Relaxed structures: Fm-3m Cu(111) on Fm-3m Mg2Si(111)

3 cells of Cu(111) on 1 of Mg2Si(111), with [11-2] along [10-1]; the film is strained by +2.3% and +2.3% in the plane and −1.5% along its normal. The learned potential PET-MAD placed the film on the substrate, for up to three pairs of terminations. DFT then relaxed up to 6 Å on each side of the interface, with the rest of the substrate held and the rest of the film rigid, and the same atoms of each slab alone.

The interface (18 Cu, 14 Mg and 7 Si atoms), relaxed in r2SCAN+rVV10:
39
Lattice="4.4702 0 0 -2.2351 3.8713 0 0 0 48" pbc="T T F"
Mg 0 2.584 6.564
Si 0 0.001 7.243
Mg 2.236 1.291 8.233
Mg 0.001 0.001 10.013
Si 2.236 1.291 10.946
Mg 0 2.581 11.842
Mg 2.235 1.29 13.666
Si 0 2.581 14.579
Mg 0 0 15.491
Mg 0 2.581 17.316
Si 0 0 18.229
Mg 2.235 1.29 19.141
Mg 0 0 20.966
Si 2.235 1.29 21.879
Mg 0 2.581 22.791
Mg 2.235 1.29 24.616
Si -0.003 2.582 25.522
Mg -0.001 0.001 26.472
Mg 0.005 2.58 28.197
Si 0.003 0.002 29.323
Mg 2.236 1.293 29.439
Cu 0.686 1.274 31.46
Cu -1.464 2.64 31.46
Cu 0.797 3.821 31.458
Cu 2.239 1.279 33.432
Cu 0.004 2.571 33.468
Cu -2.229 3.863 33.527
Cu 3.717 1.283 35.496
Cu 1.49 2.555 35.495
Cu -0.73 3.858 35.495
Cu 0.745 1.271 37.514
Cu 2.98 2.561 37.514
Cu 0.745 3.852 37.514
Cu 2.232 1.265 39.519
Cu -0.003 2.555 39.519
Cu 2.232 3.846 39.519
Cu 3.723 1.266 41.512
Cu 1.488 2.556 41.512
Cu -0.747 3.847 41.512

The slab of Fm-3m Mg2Si(111) alone (14 Mg and 7 Si atoms), relaxed in r2SCAN+rVV10:
21
Lattice="4.4702 0 0 -2.2351 3.8713 0 0 0 38.4" pbc="T T F"
Mg 0 2.584 7.533
Si 0 0.001 8.211
Mg 2.236 1.291 9.202
Mg 0.001 0.001 10.982
Si 2.236 1.291 11.914
Mg 0 2.581 12.81
Mg 2.235 1.29 14.635
Si 0 2.581 15.548
Mg 0 0 16.46
Mg 0 2.581 18.285
Si 0 0 19.198
Mg 2.235 1.29 20.11
Mg 0 0 21.935
Si 2.235 1.29 22.847
Mg 0 2.581 23.76
Mg 2.235 1.29 25.585
Si -0.001 2.581 26.498
Mg 4.469 0 27.424
Mg -0.006 2.582 29.223
Si 4.464 0.001 30.207
Mg 2.23 1.29 30.889

The strained slab of Fm-3m Cu(111) alone (18 Cu atoms), relaxed in r2SCAN+rVV10:
18
Lattice="4.4702 0 0 -2.2351 3.8713 0 0 0 23.04" pbc="T T F"
Cu 0.753 1.282 6.52
Cu -1.482 2.573 6.52
Cu 0.753 3.863 6.52
Cu 2.244 1.281 8.512
Cu 0.009 2.572 8.514
Cu -2.227 3.862 8.514
Cu -0.737 1.282 10.518
Cu 1.5 2.571 10.519
Cu -0.734 3.863 10.518
Cu 0.756 1.282 12.522
Cu -1.479 2.572 12.522
Cu 0.756 3.863 12.522
Cu 2.243 1.276 14.527
Cu 0.008 2.566 14.527
Cu -2.227 3.857 14.527
Cu -0.736 1.277 16.52
Cu 1.499 2.567 16.52
Cu -0.736 3.858 16.52
